Relaxed structures from a DFT study of Ta on W's site beside an adatom of H in free-standing monolayer 2H-WS2

They can include metastable forms and reference structures, such as a clean host or a free molecule. Learned potentials proposed many of the starting structures, and made any amorphous part.

A slab (HS72TaW35, charge -1, net moment 1 μB), relaxed in HSE06:
109
Lattice="18.9535 0 0 -9.4768 16.4142 0 0 0 19" pbc="T T F"
S 3.16 1.825 7.407
S 6.318 1.82 7.399
S 9.477 1.82 7.396
S 12.636 1.82 7.399
S 15.794 1.825 7.407
S 0 1.858 7.392
S -1.581 4.571 7.398
S 1.581 4.571 7.398
S 4.735 4.561 7.394
S 7.895 4.555 7.388
S 11.059 4.555 7.388
S 14.218 4.561 7.394
S -3.156 7.304 7.396
S 0 7.304 7.399
S 3.156 7.304 7.396
S 6.309 7.292 7.385
S 9.477 7.29 7.38
S 12.645 7.292 7.385
S -4.736 10.04 7.404
S -1.579 10.038 7.404
S 1.579 10.038 7.404
S 4.736 10.04 7.404
S 7.874 10.02 7.366
S 11.08 10.02 7.366
S -6.325 12.774 7.43
S -3.162 12.77 7.412
S 0 12.768 7.407
S 3.162 12.77 7.412
S 6.325 12.774 7.43
S -7.869 15.476 7.415
S -4.732 15.498 7.412
S -1.578 15.499 7.404
S 1.578 15.499 7.404
S 4.732 15.498 7.412
S 7.869 15.476 7.415
S 9.477 12.784 7.454
W 6.318 5.473 8.947
W 9.477 5.469 8.941
W 12.636 5.473 8.947
W 7.892 8.201 8.936
W 11.061 8.201 8.936
W 9.477 10.896 8.888
Ta 0 0.011 8.98
W 3.18 0.008 8.971
W 6.325 -0.001 8.964
W 9.477 0 8.96
W 12.629 -0.001 8.964
W 15.774 0.008 8.971
W 4.742 2.741 8.956
W 7.898 2.736 8.951
W 11.055 2.736 8.951
W 14.212 2.741 8.956
W -1.587 2.756 8.962
W 1.588 2.756 8.962
W -3.16 5.482 8.954
W 0 5.483 8.957
W 3.16 5.482 8.954
W -4.738 8.209 8.952
W -1.579 8.213 8.958
W 1.579 8.213 8.958
W 4.738 8.209 8.952
W -3.157 10.944 8.966
W 0 10.945 8.964
W 3.157 10.944 8.966
W 6.32 10.942 8.964
W 12.634 10.942 8.964
W -7.892 13.677 9.015
W -4.734 13.679 8.978
W -1.577 13.679 8.966
W 1.577 13.679 8.966
W 4.734 13.679 8.978
W 7.892 13.677 9.015
S 3.166 1.841 10.518
S 6.322 1.831 10.514
S 9.477 1.829 10.512
S 12.631 1.831 10.514
S 15.788 1.841 10.518
S 0 1.878 10.543
S -1.584 4.578 10.516
S 1.584 4.578 10.516
S 4.742 4.568 10.509
S 7.9 4.564 10.504
S 11.054 4.563 10.504
S 14.212 4.568 10.509
S -3.162 7.301 10.513
S 0 7.302 10.516
S 3.162 7.301 10.513
S 6.323 7.296 10.504
S 9.477 7.294 10.492
S 12.631 7.296 10.504
S -4.74 10.025 10.517
S -1.579 10.031 10.522
S 1.579 10.031 10.522
S 4.741 10.025 10.517
S 7.916 10.027 10.493
S 11.038 10.027 10.493
S -6.298 12.748 10.543
S 6.298 12.749 10.543
S -3.152 12.764 10.528
S 0 12.767 10.524
S 3.152 12.764 10.528
S -4.722 15.508 10.531
S -1.574 15.505 10.522
S 1.575 15.505 10.522
S 4.723 15.508 10.531
S -7.853 15.516 10.558
S 7.853 15.516 10.558
S 9.477 12.889 10.697
H 9.477 13.927 11.634

A slab (HS72TaW35, charge -1, net moment 1 μB), relaxed in HSE06:
109
Lattice="18.9535 0 0 -9.4768 16.4142 0 0 0 19" pbc="T T F"
S 3.163 1.826 7.344
S 6.319 1.824 7.338
S 9.474 1.825 7.338
S 12.63 1.83 7.344
S 15.783 1.85 7.336
S 0.003 1.873 7.317
S -1.583 4.574 7.341
S 1.584 4.573 7.337
S 4.739 4.559 7.338
S 7.897 4.559 7.339
S 11.054 4.561 7.34
S 14.21 4.568 7.34
S -3.159 7.301 7.336
S 0 7.3 7.335
S 3.159 7.297 7.336
S 6.318 7.292 7.338
S 9.477 7.292 7.34
S 12.637 7.296 7.337
S -4.733 10.027 7.337
S -1.578 10.032 7.336
S 1.578 10.031 7.337
S 4.735 10.022 7.34
S 7.9 10.023 7.345
S 11.061 10.022 7.341
S 6.306 12.745 7.339
S 9.494 12.743 7.337
S -6.307 12.756 7.341
S -3.155 12.764 7.336
S -0.001 12.764 7.336
S 3.156 12.765 7.34
S -7.853 15.48 7.318
S -4.724 15.499 7.338
S -1.577 15.501 7.336
S 1.57 15.503 7.34
S 4.714 15.502 7.338
S 7.861 15.481 7.387
Ta 0.058 0.033 8.891
W 6.325 -0.001 8.894
W 9.47 0.002 8.894
W 12.619 0.001 8.899
W 15.719 0.05 8.9
W 4.742 2.737 8.895
W 7.897 2.735 8.895
W 11.05 2.738 8.896
W 14.211 2.749 8.899
W -1.592 2.754 8.898
W 1.589 2.756 8.897
W -3.162 5.484 8.895
W 0.002 5.483 8.894
W 3.162 5.478 8.894
W 6.317 5.471 8.895
W 9.475 5.47 8.895
W 12.633 5.478 8.895
W -4.737 8.208 8.894
W -1.578 8.21 8.893
W 1.579 8.208 8.893
W 4.737 8.2 8.895
W 7.896 8.2 8.897
W 11.061 8.201 8.896
W -6.309 10.933 8.896
W -3.156 10.943 8.893
W -0.001 10.942 8.892
W 3.154 10.941 8.894
W 6.311 10.928 8.899
W 9.487 10.932 8.9
W 7.903 13.588 8.9
W -7.887 13.658 8.899
W -4.727 13.674 8.895
W -1.579 13.677 8.893
W 1.576 13.674 8.894
W 4.732 13.674 8.896
W -6.295 16.412 8.897
S 7.861 15.481 10.342
S 3.166 1.828 10.449
S -1.577 10.032 10.45
S 1.576 10.03 10.45
S -0.002 12.763 10.449
S 3.153 12.763 10.449
S 6.319 1.824 10.451
S 9.472 1.824 10.452
S 12.626 1.832 10.452
S 0.005 1.878 10.473
S 15.784 1.86 10.463
S -1.582 4.578 10.451
S 1.584 4.576 10.452
S 4.739 4.56 10.451
S 7.896 4.559 10.451
S 11.053 4.562 10.451
S 14.21 4.573 10.453
S -3.158 7.303 10.452
S 0 7.301 10.451
S 3.158 7.297 10.451
S 6.316 7.291 10.452
S 9.478 7.29 10.452
S 12.639 7.297 10.453
S -4.731 10.027 10.452
S 4.729 10.019 10.451
S 7.9 10.018 10.453
S 11.066 10.019 10.453
S 6.296 12.739 10.459
S 9.503 12.739 10.464
S -6.302 12.755 10.451
S -3.153 12.763 10.451
S -7.848 15.479 10.474
S -4.721 15.498 10.453
S -1.578 15.5 10.451
S 1.565 15.5 10.451
S 4.704 15.497 10.458
H 7.738 15.41 11.683

A slab (HS72TaW35, charge -2), relaxed in HSE06:
109
Lattice="18.9535 0 0 -9.4768 16.4142 0 0 0 19" pbc="T T F"
S 12.623 1.83 7.342
S 15.791 1.856 7.315
S 1.557 15.495 7.347
S 4.684 15.476 7.3
S 0.006 1.826 7.395
S 3.152 1.821 7.398
S 6.309 1.824 7.379
S 9.465 1.826 7.36
S -1.576 4.563 7.371
S 1.578 4.559 7.39
S 4.732 4.562 7.385
S 7.89 4.565 7.374
S 11.049 4.569 7.361
S 14.212 4.576 7.352
S -3.158 7.303 7.369
S 0.001 7.297 7.379
S 3.158 7.301 7.384
S 6.314 7.303 7.385
S 9.472 7.305 7.38
S 12.633 7.303 7.371
S -4.74 10.034 7.379
S -1.581 10.031 7.374
S 1.578 10.029 7.378
S 4.744 10.042 7.391
S 7.894 10.043 7.396
S 11.054 10.038 7.387
S -6.324 12.767 7.396
S -3.165 12.765 7.378
S -0.008 12.76 7.366
S 3.158 12.758 7.368
S 6.343 12.778 7.414
S 9.461 12.786 7.435
S -7.894 15.489 7.418
S -4.741 15.5 7.387
S -1.588 15.499 7.368
S 7.902 15.46 7.383
W 15.741 0 8.793
W 9.473 -0.001 8.917
W 4.737 2.738 8.943
W 7.895 2.737 8.927
W 11.051 2.738 8.908
W 14.214 2.742 8.891
W 17.356 2.736 8.923
W -3.163 5.477 8.92
W -0.006 5.477 8.938
W 3.156 5.48 8.943
W 6.315 5.475 8.938
W 9.475 5.474 8.928
W 12.635 5.472 8.92
W -4.737 8.207 8.93
W -1.581 8.209 8.932
W 1.575 8.211 8.939
W 4.735 8.214 8.943
W 7.895 8.212 8.944
W 11.059 8.207 8.936
W -6.311 10.939 8.946
W -3.157 10.941 8.935
W -0.003 10.943 8.932
W 3.151 10.945 8.937
W -4.733 13.674 8.946
W -1.579 13.676 8.929
W 1.572 13.677 8.916
W 4.724 13.703 8.914
W -3.154 16.411 8.935
W 3.144 16.409 8.887
W 3.178 0 8.957
W 1.584 2.746 8.957
W 6.317 10.947 8.958
W 9.48 10.934 8.955
W -7.883 13.661 8.98
W 7.913 13.704 9.032
Ta 9.448 16.393 9.026
S 12.638 1.82 10.447
S 15.784 1.761 10.43
S 4.762 15.535 10.441
S 3.165 1.829 10.509
S 6.324 1.824 10.491
S 9.482 1.824 10.474
S -0.014 1.885 10.538
S 14.215 4.546 10.471
S -1.597 4.557 10.482
S 1.576 4.575 10.503
S 4.738 4.564 10.498
S 7.9 4.559 10.487
S 11.058 4.554 10.475
S -3.161 7.291 10.486
S -0.007 7.299 10.496
S 3.155 7.303 10.499
S 6.315 7.297 10.498
S 9.479 7.291 10.492
S 12.639 7.287 10.486
S -4.73 10.022 10.495
S -1.579 10.031 10.491
S 1.572 10.036 10.496
S 4.727 10.036 10.502
S 7.896 10.027 10.512
S 11.066 10.018 10.505
S -6.294 12.749 10.518
S 9.498 12.737 10.537
S -3.149 12.763 10.494
S 0.003 12.77 10.484
S 3.155 12.784 10.477
S 6.277 12.77 10.52
S -4.717 15.499 10.506
S -1.57 15.501 10.485
S 1.585 15.506 10.468
S -7.836 15.481 10.553
S 8.043 15.371 10.826
H 8.998 14.789 11.7

A slab (HS72TaW35), relaxed in rev-vdW-DF2:
109
Lattice="19.0394 0 0 -9.5197 16.4886 0 0 0 19" pbc="T T F"
S 3.177 1.834 7.304
S 6.348 1.833 7.297
S 9.519 1.833 7.297
S 12.689 1.833 7.303
S 15.858 1.843 7.305
S 0.005 1.876 7.283
S -1.59 4.59 7.301
S 1.592 4.592 7.297
S 4.762 4.582 7.297
S 7.933 4.58 7.297
S 11.104 4.58 7.298
S 14.276 4.583 7.301
S -3.174 7.332 7.296
S 0 7.332 7.295
S 3.174 7.332 7.295
S 6.347 7.327 7.297
S 9.519 7.327 7.298
S 12.692 7.328 7.298
S -4.757 10.074 7.296
S -1.585 10.077 7.295
S 1.586 10.077 7.295
S 4.757 10.071 7.298
S 7.932 10.072 7.304
S 11.107 10.071 7.301
S -6.339 12.816 7.301
S -3.17 12.823 7.296
S 0 12.824 7.294
S 3.17 12.823 7.299
S 6.337 12.808 7.297
S 9.525 12.812 7.305
S -7.893 15.554 7.284
S -4.747 15.571 7.297
S -1.584 15.571 7.295
S 1.581 15.573 7.297
S 4.741 15.573 7.297
S 7.907 15.558 7.336
Ta 0.054 0.031 8.879
W 6.355 -0.001 8.873
W 9.517 0 8.873
W 15.808 0.022 8.883
W 7.933 2.749 8.873
W 11.102 2.75 8.875
W -1.594 2.764 8.88
W 1.596 2.769 8.878
W 4.764 2.751 8.874
W 14.273 2.756 8.88
W -3.176 5.505 8.875
W 0.002 5.505 8.874
W 3.177 5.504 8.873
W 6.347 5.496 8.873
W 9.518 5.495 8.874
W 12.689 5.498 8.874
W -4.759 8.245 8.873
W -1.586 8.247 8.871
W 1.587 8.247 8.872
W 4.759 8.242 8.873
W 7.932 8.239 8.876
W 11.106 8.24 8.875
W -6.34 10.985 8.875
W -3.17 10.991 8.871
W 0 10.993 8.871
W 3.171 10.989 8.873
W 6.337 10.981 8.879
W 9.523 10.983 8.88
W -7.924 13.726 8.88
W -4.751 13.738 8.874
W -1.584 13.739 8.871
W 1.582 13.74 8.873
W 4.754 13.737 8.876
W 7.923 13.679 8.883
W -6.324 16.486 8.878
W 3.159 16.486 8.879
S 3.182 1.837 10.449
S 6.35 1.832 10.449
S 9.516 1.832 10.45
S 4.762 4.583 10.449
S 7.932 4.58 10.449
S -3.172 7.334 10.449
S 0 7.335 10.448
S 3.172 7.332 10.449
S 6.345 7.325 10.45
S 12.694 7.329 10.449
S -4.754 10.074 10.45
S -1.585 10.077 10.447
S 1.584 10.076 10.448
S -3.167 12.822 10.448
S -0.001 12.822 10.448
S 3.165 12.82 10.448
S -1.584 15.57 10.449
S 7.908 15.558 10.36
S 12.683 1.835 10.453
S 0.008 1.888 10.474
S 15.857 1.855 10.458
S -1.589 4.597 10.451
S 1.594 4.598 10.451
S 11.103 4.582 10.45
S 14.275 4.59 10.452
S 9.52 7.325 10.45
S 4.751 10.067 10.452
S 7.931 10.066 10.453
S 11.113 10.067 10.452
S -6.333 12.814 10.451
S 6.325 12.8 10.46
S 9.535 12.805 10.458
S -7.881 15.551 10.474
S -4.741 15.57 10.452
S 1.574 15.569 10.452
S 4.728 15.566 10.46
H 7.749 15.466 11.717

A slab (HS72TaW35, charge -1, net moment 1 μB), relaxed in rev-vdW-DF2:
109
Lattice="19.0394 0 0 -9.5197 16.4886 0 0 0 19" pbc="T T F"
S 9.514 1.832 7.342
S 12.687 1.834 7.337
S 15.86 1.847 7.329
S 7.929 4.582 7.349
S 11.103 4.584 7.343
S 14.278 4.589 7.341
S -3.17 7.332 7.348
S 12.693 7.331 7.347
S -1.584 10.076 7.35
S 0.001 12.821 7.347
S -1.588 15.569 7.346
S 1.576 15.567 7.338
S 4.735 15.564 7.322
S 0.002 1.849 7.358
S 3.169 1.83 7.365
S 6.342 1.831 7.351
S -1.585 4.583 7.354
S 1.588 4.584 7.359
S 4.756 4.581 7.356
S 0.002 7.33 7.353
S 3.173 7.332 7.356
S 6.344 7.331 7.355
S 9.517 7.332 7.351
S -4.757 10.076 7.35
S 1.589 10.076 7.353
S 4.762 10.08 7.36
S 7.931 10.08 7.362
S 11.107 10.078 7.355
S -6.344 12.82 7.359
S -3.172 12.822 7.351
S 3.178 12.822 7.355
S 6.356 12.824 7.374
S 9.515 12.829 7.379
S 7.918 15.548 7.379
S -7.914 15.557 7.363
S -4.755 15.569 7.355
W 15.821 0.015 8.873
W 4.76 2.749 8.931
W 7.932 2.748 8.922
W 11.102 2.749 8.914
W 1.591 2.76 8.941
W 14.275 2.755 8.911
W 17.442 2.751 8.931
W -3.176 5.502 8.922
W -0.001 5.502 8.931
W 3.173 5.503 8.932
W 6.345 5.497 8.928
W 9.518 5.496 8.922
W 12.692 5.497 8.919
W -4.757 8.244 8.924
W -1.585 8.246 8.926
W 1.586 8.248 8.93
W 4.758 8.246 8.932
W 7.932 8.244 8.931
W 11.108 8.242 8.926
W -6.339 10.987 8.931
W -3.169 10.99 8.926
W 0.001 10.992 8.926
W 3.171 10.992 8.932
W 6.344 10.991 8.942
W 9.523 10.984 8.936
W -7.92 13.725 8.948
W -4.752 13.736 8.931
W -1.583 13.738 8.923
W 1.584 13.74 8.921
W 4.761 13.749 8.929
W -6.328 16.485 8.938
W -3.167 16.485 8.926
W -0.002 16.487 8.918
W 3.159 16.485 8.909
W 7.937 13.728 8.976
Ta -9.516 16.484 8.974
S 3.179 1.834 10.509
S 6.351 1.831 10.5
S 9.521 1.832 10.493
S 12.688 1.832 10.483
S 15.855 1.82 10.484
S -0.003 1.88 10.538
S -1.596 4.585 10.501
S 1.588 4.594 10.51
S 4.761 4.582 10.504
S 7.935 4.578 10.498
S 11.106 4.578 10.493
S 14.277 4.579 10.494
S -3.173 7.329 10.5
S -0.002 7.333 10.505
S 3.172 7.332 10.507
S 6.346 7.326 10.505
S 9.522 7.324 10.5
S 12.695 7.325 10.497
S -4.753 10.071 10.502
S -1.584 10.076 10.502
S 1.583 10.079 10.506
S 4.753 10.074 10.51
S 7.934 10.069 10.512
S 11.114 10.067 10.506
S -6.329 12.81 10.514
S -3.165 12.821 10.502
S 0.002 12.825 10.499
S 3.171 12.831 10.5
S 6.326 12.814 10.525
S 9.536 12.801 10.524
S -7.881 15.55 10.541
S -4.741 15.568 10.508
S -1.58 15.57 10.498
S 1.584 15.574 10.494
S 4.754 15.588 10.486
S 7.998 15.496 10.674
H 8.863 14.942 11.678

A slab (HS72TaW35, charge -2), relaxed in rev-vdW-DF2:
109
Lattice="19.0394 0 0 -9.5197 16.4886 0 0 0 19" pbc="T T F"
S 7.929 4.571 7.342
S 11.11 4.571 7.342
S -3.168 7.333 7.348
S 3.168 7.333 7.349
S 6.336 7.321 7.333
S 9.52 7.318 7.325
S 12.704 7.321 7.333
S 7.91 10.061 7.3
S 11.13 10.061 7.299
S 3.168 1.827 7.369
S 6.342 1.824 7.36
S 9.52 1.824 7.354
S 12.698 1.824 7.359
S 15.872 1.827 7.369
S 0 1.857 7.359
S -1.586 4.587 7.357
S 1.587 4.587 7.358
S 4.754 4.577 7.352
S 14.285 4.577 7.351
S 0 7.334 7.355
S -4.758 10.085 7.352
S -1.585 10.081 7.358
S 1.585 10.081 7.359
S 4.759 10.085 7.352
S -6.37 12.836 7.391
S -3.185 12.825 7.372
S 0 12.824 7.365
S 3.185 12.825 7.372
S 6.37 12.836 7.391
S 9.52 12.863 7.372
S -7.916 15.534 7.392
S 7.916 15.534 7.392
S -4.76 15.563 7.372
S -1.588 15.565 7.364
S 1.588 15.565 7.363
S 4.76 15.563 7.372
W 9.52 10.975 8.812
W 3.191 0.002 8.95
W 15.849 0.003 8.949
W 7.933 2.746 8.925
W 11.107 2.746 8.925
W -1.591 2.767 8.942
W 1.591 2.767 8.943
W 4.759 2.751 8.933
W 14.281 2.751 8.932
W -3.173 5.506 8.927
W 0 5.507 8.932
W 3.174 5.506 8.927
W 6.346 5.498 8.917
W 9.52 5.492 8.908
W 12.693 5.498 8.917
W -4.759 8.245 8.918
W -1.586 8.249 8.93
W 1.586 8.249 8.93
W 4.76 8.245 8.918
W 7.929 8.242 8.893
W 11.11 8.242 8.892
W -3.173 10.987 8.936
W 0 10.991 8.937
W 3.173 10.987 8.936
W 6.363 10.978 8.921
W 12.676 10.978 8.921
W -1.588 13.736 8.941
W 1.587 13.736 8.94
W -3.171 16.483 8.94
W 0 16.484 8.935
W 3.17 16.483 8.939
Ta 0 0.01 8.972
W -4.764 13.74 8.955
W 4.764 13.741 8.955
W 7.973 13.723 9.018
W 11.066 13.722 9.018
S 3.178 1.845 10.516
S 6.349 1.836 10.506
S 9.52 1.835 10.502
S 12.69 1.836 10.505
S 15.861 1.845 10.515
S 0 1.887 10.545
S -1.592 4.6 10.509
S 1.592 4.6 10.51
S 4.764 4.589 10.5
S 7.936 4.585 10.491
S 11.103 4.585 10.491
S 14.275 4.589 10.499
S -3.179 7.336 10.5
S 0 7.335 10.506
S 3.179 7.336 10.501
S 6.356 7.336 10.487
S 9.52 7.333 10.467
S 12.683 7.336 10.486
S -4.775 10.07 10.497
S -1.587 10.073 10.512
S 1.587 10.073 10.512
S 4.775 10.07 10.498
S 7.98 10.091 10.462
S 11.06 10.091 10.462
S -6.337 12.794 10.535
S -3.172 12.815 10.517
S 0 12.82 10.514
S 3.172 12.815 10.517
S 6.336 12.794 10.535
S -4.749 15.574 10.527
S -1.583 15.57 10.514
S 1.584 15.57 10.513
S 4.749 15.574 10.526
S -7.895 15.583 10.565
S 7.895 15.583 10.565
S 9.52 13 10.778
H 9.519 14.134 11.701
